Relaxed structures from a DFT study of interstitial He at the 1/2⟨111⟩ screw dislocation in Mo (Im-3m)

They can include metastable forms and reference structures, such as a clean host or a free molecule. Learned potentials proposed many of the starting structures, and made any amorphous part.

The defect in the dipole's cell (HeMo693), relaxed in PBEsol with the first 504 atoms held:
694
Lattice="26.8772 -24.396 1.3538 26.8772 24.396 -1.3538 0 0 8.1315" pbc="T T T"
Mo 27.551 21.079 -1.038
Mo 37.763 12.198 -0.619
Mo 14.741 12.197 -0.55
Mo 18.612 9.994 -0.378
Mo 33.944 9.976 -0.445
Mo 18.611 14.401 -0.379
Mo 33.944 14.419 -0.445
Mo 18.619 5.584 -0.28
Mo 22.465 7.778 -0.258
Mo 30.125 7.75 -0.296
Mo 26.304 9.98 -0.275
Mo 22.466 12.197 -0.3
Mo 30.128 12.197 -0.337
Mo 26.304 14.414 -0.275
Mo 22.464 16.616 -0.258
Mo 30.125 16.645 -0.294
Mo 26.291 5.543 -0.197
Mo 26.291 18.851 -0.195
Mo 30.104 21.093 -0.162
Mo 18.591 1.157 -0.052
Mo 9.552 3.385 -0.087
Mo 22.445 3.35 -0.132
Mo 26.25 1.105 -0.048
Mo 26.25 23.29 -0.046
Mo 9.573 7.785 0.066
Mo 18.54 -3.298 0.217
Mo 14.756 -1.093 0.219
Mo 13.46 5.582 0.335
Mo 13.452 9.99 0.295
Mo 36.489 9.981 0.348
Mo 36.489 14.414 0.348
Mo 4.481 -1.073 0.375
Mo 50.574 -1.123 0.409
Mo 14.707 -5.544 0.492
Mo 8.275 1.167 0.533
Mo 17.328 7.789 0.514
Mo 17.321 12.197 0.467
Mo 32.672 12.197 0.495
Mo 32.671 16.646 0.538
Mo 4.43 3.369 0.609
Mo 21.183 9.991 0.593
Mo 28.854 9.975 0.601
Mo 25.027 12.197 0.622
Mo 21.183 14.403 0.593
Mo 28.854 14.42 0.602
Mo 10.887 -7.77 0.749
Mo 13.476 1.164 0.683
Mo 17.332 3.379 0.684
Mo 28.844 5.531 0.683
Mo 21.181 5.573 0.682
Mo 25.023 7.767 0.661
Mo 25.022 16.627 0.661
Mo 28.843 18.864 0.685
Mo 10.882 -3.336 0.824
Mo 24.998 3.333 0.777
Mo 8.274 5.585 0.841
Mo 24.997 21.062 0.779
Mo 24.946 -1.106 0.948
Mo 21.143 1.14 0.86
Mo 7.066 -5.528 0.996
Mo 17.288 -1.068 1.019
Mo 24.905 -18.852 1.096
Mo 24.905 -5.544 1.097
Mo 21.092 -3.304 1.065
Mo 12.16 3.405 1.129
Mo 12.16 7.783 1.13
Mo 39.037 9.986 1.128
Mo 32.578 -18.811 1.182
Mo 21.071 -16.646 1.194
Mo 28.732 -16.617 1.158
Mo 24.893 -14.415 1.175
Mo 21.069 -12.198 1.237
Mo 28.731 -12.198 1.2
Mo 24.893 -9.98 1.175
Mo 21.071 -7.75 1.196
Mo 28.732 -7.779 1.159
Mo 49.321 -3.351 1.222
Mo 7.031 -1.067 1.238
Mo 17.253 -14.42 1.345
Mo 32.585 -14.402 1.279
Mo 17.252 -9.977 1.346
Mo 32.585 -9.994 1.279
Mo 17.254 -5.528 1.26
Mo 16.033 9.992 1.327
Mo 35.216 12.198 1.302
Mo 35.217 16.638 1.335
Mo 36.455 -12.198 1.45
Mo 13.438 -3.337 1.432
Mo 3.176 1.141 1.397
Mo 49.269 1.088 1.41
Mo 16.046 5.584 1.418
Mo 31.4 9.973 1.448
Mo 31.4 14.422 1.449
Mo 13.434 -12.198 1.52
Mo 13.433 -7.771 1.506
Mo 19.9 7.787 1.502
Mo 23.747 9.985 1.53
Mo 19.897 12.197 1.456
Mo 27.58 12.197 1.513
Mo 23.747 14.409 1.53
Mo 31.394 18.871 1.538
Mo 10.846 1.166 1.581
Mo 6.988 3.379 1.576
Mo 19.891 3.368 1.649
Mo 23.737 5.558 1.61
Mo 27.576 7.757 1.552
Mo 27.576 16.637 1.553
Mo 23.736 18.836 1.611
Mo 16.045 1.166 1.726
Mo 27.551 3.316 1.671
Mo 27.551 21.079 1.672
Mo 27.5 -23.273 1.845
Mo 9.613 -5.544 1.763
Mo 27.5 -1.123 1.845
Mo 23.697 1.122 1.766
Mo 23.645 -21.079 1.938
Mo 23.645 -3.317 1.94
Mo 19.838 -1.074 1.882
Mo 10.861 5.582 1.923
Mo 41.585 9.981 1.909
Mo 27.46 -18.837 2
Mo 27.46 -5.559 2.001
Mo 5.78 -3.297 2.04
Mo 9.564 -1.092 2.039
Mo 23.621 -16.638 2.058
Mo 31.297 -16.608 2.109
Mo 27.449 -14.409 2.081
Mo 23.616 -12.198 2.098
Mo 27.449 -9.986 2.081
Mo 23.62 -7.758 2.059
Mo 19.802 -5.525 2.075
Mo 15.989 -3.308 2.129
Mo 37.763 12.198 2.091
Mo 19.796 -14.423 2.162
Mo 31.3 -12.198 2.155
Mo 19.796 -9.974 2.163
Mo 1.927 -1.089 2.201
Mo 14.747 7.785 2.193
Mo 14.741 12.197 2.161
Mo 35.164 -14.403 2.285
Mo 15.981 -12.198 2.309
Mo 15.98 -7.759 2.277
Mo 51.823 1.105 2.303
Mo 5.729 1.157 2.31
Mo 14.768 3.384 2.347
Mo 18.612 9.994 2.332
Mo 33.944 9.976 2.265
Mo 18.611 14.401 2.332
Mo 33.944 14.419 2.266
Mo 18.619 5.584 2.431
Mo 30.125 7.75 2.415
Mo 26.304 9.98 2.436
Mo 22.466 12.197 2.411
Mo 30.128 12.197 2.373
Mo 26.304 14.414 2.436
Mo 30.125 16.645 2.417
Mo 39.037 -12.198 2.483
Mo 12.16 -9.986 2.483
Mo 12.16 -5.555 2.483
Mo 12.159 -1.109 2.486
Mo 26.291 5.543 2.514
Mo 22.465 7.778 2.452
Mo 22.464 16.616 2.452
Mo 26.291 18.851 2.515
Mo 30.104 21.093 2.549
Mo 9.552 3.385 2.624
Mo 22.445 3.35 2.579
Mo 26.25 1.105 2.663
Mo 18.591 1.157 2.659
Mo 26.25 23.29 2.665
Mo 26.199 -21.062 2.832
Mo 8.331 -3.307 2.838
Mo 26.198 -3.333 2.834
Mo 22.392 -1.089 2.766
Mo 9.573 7.785 2.777
Mo 22.353 -18.865 2.926
Mo 30.016 -18.822 2.929
Mo 26.174 -16.628 2.949
Mo 26.174 -7.768 2.95
Mo 22.352 -5.531 2.928
Mo 18.54 -3.298 2.928
Mo 14.756 -1.093 2.93
Mo 22.342 -14.42 3.009
Mo 30.013 -14.404 3.018
Mo 26.17 -12.198 2.989
Mo 22.342 -9.975 3.01
Mo 30.013 -9.992 3.018
Mo 13.46 5.582 3.046
Mo 13.452 9.99 3.005
Mo 18.525 -16.647 3.072
Mo 33.869 -16.606 3.099
Mo 18.525 -12.198 3.116
Mo 33.875 -12.198 3.144
Mo 18.525 -7.75 3.074
Mo 4.481 -1.073 3.086
Mo 50.574 -1.123 3.12
Mo 36.489 9.981 3.058
Mo 36.489 14.414 3.059
Mo 14.707 -5.544 3.203
Mo 8.275 1.167 3.243
Mo 17.328 7.789 3.224
Mo 17.321 12.197 3.178
Mo 32.672 12.197 3.205
Mo 32.671 16.646 3.249
Mo 37.745 -14.406 3.317
Mo 14.708 -9.982 3.263
Mo 4.43 3.369 3.32
Mo 21.183 9.991 3.303
Mo 28.854 9.975 3.312
Mo 25.027 12.197 3.332
Mo 21.183 14.403 3.303
Mo 28.854 14.42 3.313
Mo 13.476 1.164 3.394
Mo 17.332 3.379 3.394
Mo 28.844 5.531 3.393
Mo 21.181 5.573 3.393
Mo 25.023 7.767 3.371
Mo 25.022 16.627 3.372
Mo 28.844 18.864 3.396
Mo 10.887 -7.77 3.459
Mo 10.882 -3.336 3.535
Mo 24.998 3.333 3.488
Mo 24.997 21.062 3.489
Mo 21.143 1.14 3.571
Mo 8.274 5.585 3.552
Mo 28.753 -21.045 3.743
Mo 7.066 -5.528 3.707
Mo 17.288 -1.068 3.73
Mo 24.946 -1.106 3.658
Mo 24.905 -18.852 3.806
Mo 24.905 -5.544 3.808
Mo 21.092 -3.304 3.775
Mo 12.16 3.405 3.839
Mo 12.16 7.783 3.84
Mo 39.037 9.986 3.839
Mo 32.578 -18.811 3.893
Mo 21.071 -16.646 3.905
Mo 28.732 -16.617 3.869
Mo 24.893 -14.415 3.885
Mo 21.069 -12.198 3.948
Mo 28.731 -12.198 3.911
Mo 24.893 -9.98 3.886
Mo 21.071 -7.75 3.906
Mo 28.732 -7.779 3.869
Mo 49.321 -3.351 3.932
Mo 7.031 -1.067 3.949
Mo 32.585 -14.402 3.989
Mo 32.585 -9.994 3.989
Mo 17.254 -5.528 3.97
Mo 16.033 9.992 4.037
Mo 35.216 12.198 4.013
Mo 35.217 16.638 4.045
Mo 17.253 -14.42 4.055
Mo 17.253 -9.977 4.056
Mo 13.438 -3.337 4.143
Mo 3.176 1.141 4.108
Mo 49.269 1.088 4.12
Mo 16.046 5.584 4.129
Mo 13.434 -12.198 4.23
Mo 36.455 -12.198 4.161
Mo 13.433 -7.771 4.217
Mo 19.9 7.787 4.213
Mo 23.747 9.985 4.24
Mo 31.4 9.973 4.158
Mo 19.897 12.197 4.166
Mo 27.58 12.197 4.223
Mo 23.747 14.409 4.24
Mo 31.4 14.422 4.159
Mo 31.394 18.871 4.248
Mo 10.846 1.166 4.292
Mo 6.988 3.379 4.286
Mo 23.737 5.558 4.321
Mo 27.576 7.757 4.262
Mo 27.576 16.637 4.264
Mo 23.736 18.836 4.321
Mo 16.045 1.166 4.437
Mo 27.551 3.316 4.381
Mo 19.891 3.368 4.359
Mo 27.551 21.079 4.383
Mo 9.613 -5.544 4.473
Mo 23.697 1.122 4.476
Mo 27.5 -23.273 4.556
Mo 23.645 -21.079 4.649
Mo 19.838 -1.074 4.593
Mo 27.5 -1.123 4.556
Mo 10.861 5.582 4.634
Mo 41.585 9.981 4.619
Mo 27.46 -18.837 4.71
Mo 27.46 -5.559 4.711
Mo 23.645 -3.317 4.651
Mo 9.564 -1.092 4.749
Mo 23.621 -16.638 4.768
Mo 31.297 -16.608 4.82
Mo 27.449 -14.409 4.792
Mo 23.616 -12.198 4.809
Mo 27.449 -9.986 4.792
Mo 23.62 -7.758 4.77
Mo 19.802 -5.525 4.785
Mo 5.78 -3.298 4.751
Mo 15.989 -3.308 4.839
Mo 37.763 12.198 4.802
Mo 19.796 -14.423 4.873
Mo 31.3 -12.198 4.865
Mo 19.796 -9.974 4.874
Mo 1.927 -1.089 4.911
Mo 14.747 7.785 4.903
Mo 14.741 12.197 4.871
Mo 35.164 -14.403 4.996
Mo 15.981 -12.198 5.019
Mo 15.98 -7.759 4.987
Mo 51.823 1.105 5.013
Mo 5.729 1.157 5.021
Mo 18.612 9.994 5.043
Mo 33.944 9.976 4.976
Mo 18.611 14.401 5.042
Mo 33.944 14.419 4.976
Mo 14.768 3.384 5.058
Mo 18.619 5.584 5.141
Mo 30.125 7.75 5.125
Mo 26.304 9.98 5.146
Mo 22.466 12.197 5.121
Mo 30.128 12.197 5.084
Mo 26.304 14.414 5.146
Mo 30.125 16.645 5.127
Mo 39.037 -12.198 5.193
Mo 12.16 -9.986 5.193
Mo 12.16 -5.555 5.193
Mo 12.159 -1.109 5.196
Mo 26.291 5.543 5.224
Mo 22.465 7.778 5.163
Mo 22.464 16.616 5.163
Mo 26.291 18.851 5.226
Mo 9.552 3.385 5.334
Mo 22.445 3.35 5.289
Mo 30.104 21.093 5.259
Mo 26.25 1.105 5.373
Mo 18.591 1.157 5.369
Mo 26.25 23.29 5.375
Mo 26.199 -21.062 5.543
Mo 8.331 -3.307 5.549
Mo 26.198 -3.333 5.544
Mo 22.392 -1.089 5.476
Mo 9.573 7.785 5.487
Mo 22.353 -18.865 5.636
Mo 30.016 -18.822 5.64
Mo 22.352 -5.531 5.639
Mo 18.54 -3.298 5.638
Mo 14.756 -1.093 5.64
Mo 26.174 -16.628 5.66
Mo 22.342 -14.42 5.719
Mo 30.013 -14.404 5.729
Mo 26.17 -12.198 5.7
Mo 22.342 -9.975 5.72
Mo 30.013 -9.992 5.729
Mo 26.174 -7.768 5.661
Mo 13.452 9.99 5.716
Mo 18.525 -16.647 5.783
Mo 33.869 -16.606 5.809
Mo 18.525 -12.198 5.827
Mo 18.525 -7.75 5.785
Mo 4.481 -1.073 5.796
Mo 50.574 -1.123 5.83
Mo 13.46 5.582 5.756
Mo 36.489 9.981 5.769
Mo 36.489 14.414 5.769
Mo 33.875 -12.198 5.854
Mo 14.707 -5.544 5.913
Mo 17.328 7.789 5.935
Mo 17.321 12.197 5.888
Mo 32.672 12.197 5.916
Mo 37.745 -14.406 6.027
Mo 14.708 -9.982 5.973
Mo 8.275 1.167 5.954
Mo 4.43 3.369 6.03
Mo 21.183 9.991 6.014
Mo 28.854 9.975 6.022
Mo 25.027 12.197 6.043
Mo 21.183 14.403 6.014
Mo 28.854 14.42 6.024
Mo 32.671 16.646 5.96
Mo 13.476 1.164 6.105
Mo 17.332 3.379 6.105
Mo 28.844 5.531 6.104
Mo 21.181 5.573 6.103
Mo 25.023 7.767 6.082
Mo 25.022 16.627 6.083
Mo 28.844 18.864 6.107
Mo 10.887 -7.77 6.17
Mo 10.882 -3.336 6.245
Mo 24.998 3.333 6.198
Mo 24.997 21.062 6.2
Mo 21.143 1.14 6.281
Mo 8.274 5.585 6.262
Mo 7.066 -5.528 6.417
Mo 17.288 -1.068 6.44
Mo 24.946 -1.106 6.369
Mo 28.753 -21.045 6.454
Mo 24.905 -18.852 6.517
Mo 24.905 -5.544 6.518
Mo 21.092 -3.304 6.486
Mo 39.037 9.986 6.549
Mo 32.578 -18.811 6.603
Mo 21.071 -16.646 6.615
Mo 28.732 -16.617 6.579
Mo 24.893 -14.415 6.596
Mo 28.731 -12.198 6.621
Mo 24.893 -9.98 6.596
Mo 21.071 -7.75 6.617
Mo 28.732 -7.779 6.58
Mo 49.321 -3.351 6.643
Mo 12.16 3.405 6.55
Mo 12.16 7.783 6.551
Mo 32.585 -14.402 6.7
Mo 21.069 -12.198 6.658
Mo 32.585 -9.994 6.7
Mo 17.254 -5.528 6.681
Mo 7.031 -1.067 6.659
Mo 16.033 9.992 6.748
Mo 35.216 12.198 6.724
Mo 17.253 -14.42 6.766
Mo 17.253 -9.977 6.767
Mo 3.176 1.141 6.819
Mo 49.269 1.088 6.83
Mo 16.046 5.584 6.839
Mo 35.217 16.638 6.756
Mo 13.434 -12.198 6.941
Mo 36.455 -12.198 6.871
Mo 13.433 -7.771 6.927
Mo 13.438 -3.337 6.854
Mo 19.9 7.787 6.924
Mo 31.4 9.973 6.869
Mo 19.897 12.197 6.877
Mo 27.58 12.197 6.934
Mo 31.4 14.422 6.87
Mo 10.846 1.166 7.003
Mo 6.988 3.379 6.997
Mo 23.737 5.558 7.032
Mo 27.576 7.757 6.973
Mo 23.747 9.985 6.951
Mo 23.747 14.409 6.951
Mo 27.576 16.637 6.974
Mo 23.736 18.836 7.032
Mo 31.394 18.871 6.959
Mo 16.045 1.166 7.148
Mo 27.551 3.316 7.092
Mo 19.891 3.368 7.07
Mo 9.613 -5.544 7.184
Mo 23.697 1.122 7.187
Mo 27.5 -23.273 7.266
Mo 19.838 -1.074 7.304
Mo 27.5 -1.123 7.266
Mo 10.861 5.582 7.345
Mo 41.585 9.981 7.329
Mo 23.645 -21.079 7.359
Mo 27.46 -18.837 7.421
Mo 27.46 -5.559 7.421
Mo 23.645 -3.317 7.361
Mo 23.621 -16.638 7.479
Mo 31.297 -16.608 7.53
Mo 27.449 -14.409 7.502
Mo 23.616 -12.198 7.519
Mo 27.449 -9.986 7.502
Mo 23.62 -7.758 7.48
Mo 19.802 -5.525 7.496
Mo 5.78 -3.297 7.462
Mo 15.989 -3.308 7.55
Mo 9.564 -1.092 7.46
Mo 19.796 -14.423 7.583
Mo 31.3 -12.198 7.575
Mo 19.796 -9.974 7.584
Mo 1.927 -1.089 7.622
Mo 14.747 7.785 7.614
Mo 35.164 -14.403 7.705
Mo 15.981 -12.198 7.729
Mo 15.98 -7.759 7.698
Mo 51.823 1.105 7.724
Mo 5.729 1.157 7.732
Mo 14.768 3.384 7.769
Mo 39.037 -12.198 7.903
Mo 12.16 -9.986 7.904
Mo 12.16 -5.555 7.904
Mo 12.159 -1.109 7.907
Mo 22.392 -1.089 8.187
Mo 26.199 -21.062 8.253
Mo 22.353 -18.865 8.346
Mo 22.352 -5.531 8.349
Mo 8.33 -3.307 8.26
Mo 26.198 -3.333 8.254
Mo 30.016 -18.822 8.35
Mo 26.174 -16.628 8.37
Mo 22.342 -14.42 8.429
Mo 30.013 -14.404 8.439
Mo 26.17 -12.198 8.41
Mo 22.342 -9.975 8.43
Mo 30.013 -9.992 8.439
Mo 26.174 -7.768 8.371
Mo 18.525 -16.647 8.493
Mo 33.869 -16.606 8.519
Mo 18.525 -12.198 8.537
Mo 18.525 -7.75 8.495
Mo 33.875 -12.198 8.564
Mo 37.745 -14.406 8.737
Mo 14.708 -9.982 8.684
Mo 28.753 -21.045 9.164
Mo 30.104 3.305 -0.17
Mo 44.133 5.528 -0.099
Mo 40.319 3.349 0.068
Mo 40.311 7.771 0.145
Mo 33.867 -3.383 0.216
Mo 46.77 -3.371 0.299
Mo 37.709 -1.381 0.446
Mo 42.919 -1.172 0.385
Mo 36.492 5.55 0.388
Mo 46.719 1.075 0.529
Mo 32.67 7.753 0.532
Mo 37.745 -9.994 0.611
Mo 37.743 -5.603 0.592
Mo 36.461 1.069 0.628
Mo 32.655 3.302 0.668
Mo 46.682 5.524 0.718
Mo 21.182 18.82 0.685
Mo 28.803 1.089 0.842
Mo 42.87 3.308 0.768
Mo 41.631 -7.794 0.852
Mo 32.604 -1.157 0.934
Mo 42.857 7.757 0.919
Mo 28.751 -3.351 1.032
Mo 41.672 -3.416 1.04
Mo 39.049 1.087 1.013
Mo 45.498 -5.587 1.084
Mo 39.036 5.56 1.11
Mo 32.575 -5.588 1.181
Mo 36.421 -3.43 1.297
Mo 45.478 -1.156 1.314
Mo 35.215 7.763 1.325
Mo 16.035 14.4 1.333
Mo 36.45 -7.793 1.431
Mo 35.21 3.311 1.448
Mo 31.393 5.527 1.528
Mo 19.901 16.606 1.506
Mo 41.623 1.095 1.576
Mo 45.419 3.297 1.571
Mo 40.33 -9.993 1.656
Mo 40.35 -5.597 1.725
Mo 31.356 1.076 1.715
Mo 41.587 5.547 1.839
Mo 44.208 -7.795 1.876
Mo 35.119 -1.171 1.879
Mo 31.302 -3.372 1.957
Mo 31.296 -7.789 2.11
Mo 44.212 -3.378 2.055
Mo 40.385 -1.164 2.133
Mo 37.758 3.333 2.131
Mo 37.764 7.772 2.096
Mo 35.142 -5.603 2.207
Mo 48.02 -1.142 2.215
Mo 35.163 -9.994 2.288
Mo 33.941 5.534 2.335
Mo 44.167 1.064 2.376
Mo 47.97 3.304 2.419
Mo 39.041 -7.789 2.5
Mo 39.049 -3.418 2.539
Mo 30.103 3.305 2.54
Mo 33.903 1.074 2.563
Mo 44.135 5.528 2.61
Mo 30.054 -1.141 2.746
Mo 42.932 -5.595 2.797
Mo 40.32 3.335 2.759
Mo 30.015 -5.575 2.928
Mo 33.848 -3.388 2.927
Mo 37.707 -1.171 2.927
Mo 40.31 7.773 2.854
Mo 46.771 -3.372 3.01
Mo 33.869 -7.789 3.103
Mo 42.924 -1.165 3.103
Mo 36.487 5.554 3.092
Mo 46.719 1.075 3.24
Mo 32.67 7.753 3.242
Mo 37.746 -9.993 3.323
Mo 37.741 -5.589 3.307
Mo 36.433 1.108 3.34
Mo 32.654 3.303 3.377
Mo 46.681 5.524 3.429
Mo 21.182 18.82 3.396
Mo 42.865 3.308 3.48
Mo 41.629 -7.791 3.562
Mo 32.584 -1.155 3.649
Mo 28.804 1.088 3.552
Mo 42.857 7.757 3.631
Mo 28.75 -3.351 3.741
Mo 41.643 -3.386 3.744
Mo 39.062 1.133 3.719
Mo 45.499 -5.587 3.793
Mo 39.04 5.555 3.819
Mo 32.573 -5.586 3.896
Mo 36.409 -3.409 3.981
Mo 45.474 -1.157 4.02
Mo 35.215 7.763 4.037
Mo 16.035 14.4 4.042
Mo 36.452 -7.788 4.143
Mo 35.202 3.325 4.159
Mo 31.393 5.527 4.239
Mo 19.902 16.606 4.216
Mo 41.631 1.078 4.28
Mo 45.418 3.297 4.281
Mo 40.331 -9.993 4.367
Mo 40.342 -5.582 4.435
Mo 31.351 1.077 4.427
Mo 41.59 5.55 4.545
Mo 44.209 -7.795 4.587
Mo 35.105 -1.151 4.563
Mo 31.301 -3.37 4.672
Mo 31.296 -7.789 4.82
Mo 44.215 -3.384 4.763
Mo 40.337 -1.155 4.835
Mo 37.746 3.372 4.835
Mo 37.764 7.772 4.805
Mo 35.151 -5.587 4.922
Mo 48.02 -1.142 4.927
Mo 35.163 -9.994 4.998
Mo 33.94 5.537 5.046
Mo 44.169 1.068 5.088
Mo 47.971 3.304 5.13
Mo 39.04 -7.787 5.209
Mo 39.029 -3.376 5.254
Mo 33.892 1.082 5.277
Mo 30.101 3.305 5.251
Mo 44.135 5.528 5.322
Mo 37.522 -1.063 5.408
Mo 42.93 -5.588 5.501
Mo 30.048 -1.141 5.458
Mo 40.311 3.332 5.478
Mo 30.014 -5.576 5.639
Mo 33.861 -3.375 5.64
Mo 40.31 7.771 5.566
Mo 46.77 -3.37 5.719
Mo 33.868 -7.791 5.813
Mo 42.937 -1.172 5.793
Mo 36.488 5.554 5.809
Mo 46.717 1.074 5.949
Mo 37.746 -9.991 6.033
Mo 37.744 -5.582 6.012
Mo 36.411 1.17 6.037
Mo 32.67 7.752 5.953
Mo 32.65 3.307 6.09
Mo 46.681 5.525 6.139
Mo 21.182 18.821 6.107
Mo 42.871 3.31 6.188
Mo 41.627 -7.788 6.269
Mo 28.803 1.089 6.263
Mo 42.859 7.76 6.341
Mo 41.654 -3.386 6.444
Mo 32.6 -1.155 6.365
Mo 39.125 1.21 6.381
Mo 45.5 -5.589 6.503
Mo 28.751 -3.351 6.453
Mo 39.038 5.561 6.531
Mo 32.575 -5.587 6.605
Mo 36.449 -3.376 6.706
Mo 45.471 -1.159 6.735
Mo 35.216 7.762 6.748
Mo 16.034 14.4 6.752
Mo 36.452 -7.786 6.85
Mo 35.199 3.327 6.88
Mo 19.902 16.605 6.927
He 38.432 -0.786 6.986
Mo 41.651 1.1 6.994
Mo 45.423 3.3 6.991
Mo 31.392 5.528 6.95
Mo 40.33 -9.994 7.076
Mo 40.351 -5.601 7.134
Mo 31.358 1.075 7.14
Mo 44.209 -7.794 7.296
Mo 35.168 -1.155 7.285
Mo 41.585 5.545 7.256
Mo 31.302 -3.37 7.38
Mo 31.296 -7.788 7.53
Mo 44.217 -3.383 7.474
Mo 37.764 7.774 7.518
Mo 35.15 -5.59 7.623
Mo 40.488 -1.147 7.604
Mo 48.024 -1.141 7.637
Mo 37.763 3.342 7.563
Mo 35.163 -9.994 7.709
Mo 44.171 1.068 7.799
Mo 47.971 3.304 7.84
Mo 33.943 5.53 7.76
Mo 39.042 -7.794 7.919
Mo 39.094 -3.47 7.977
Mo 33.911 1.073 7.99
Mo 42.932 -5.594 8.211
Mo 30.052 -1.14 8.167
Mo 30.013 -5.575 8.349
Mo 33.866 -7.794 8.521
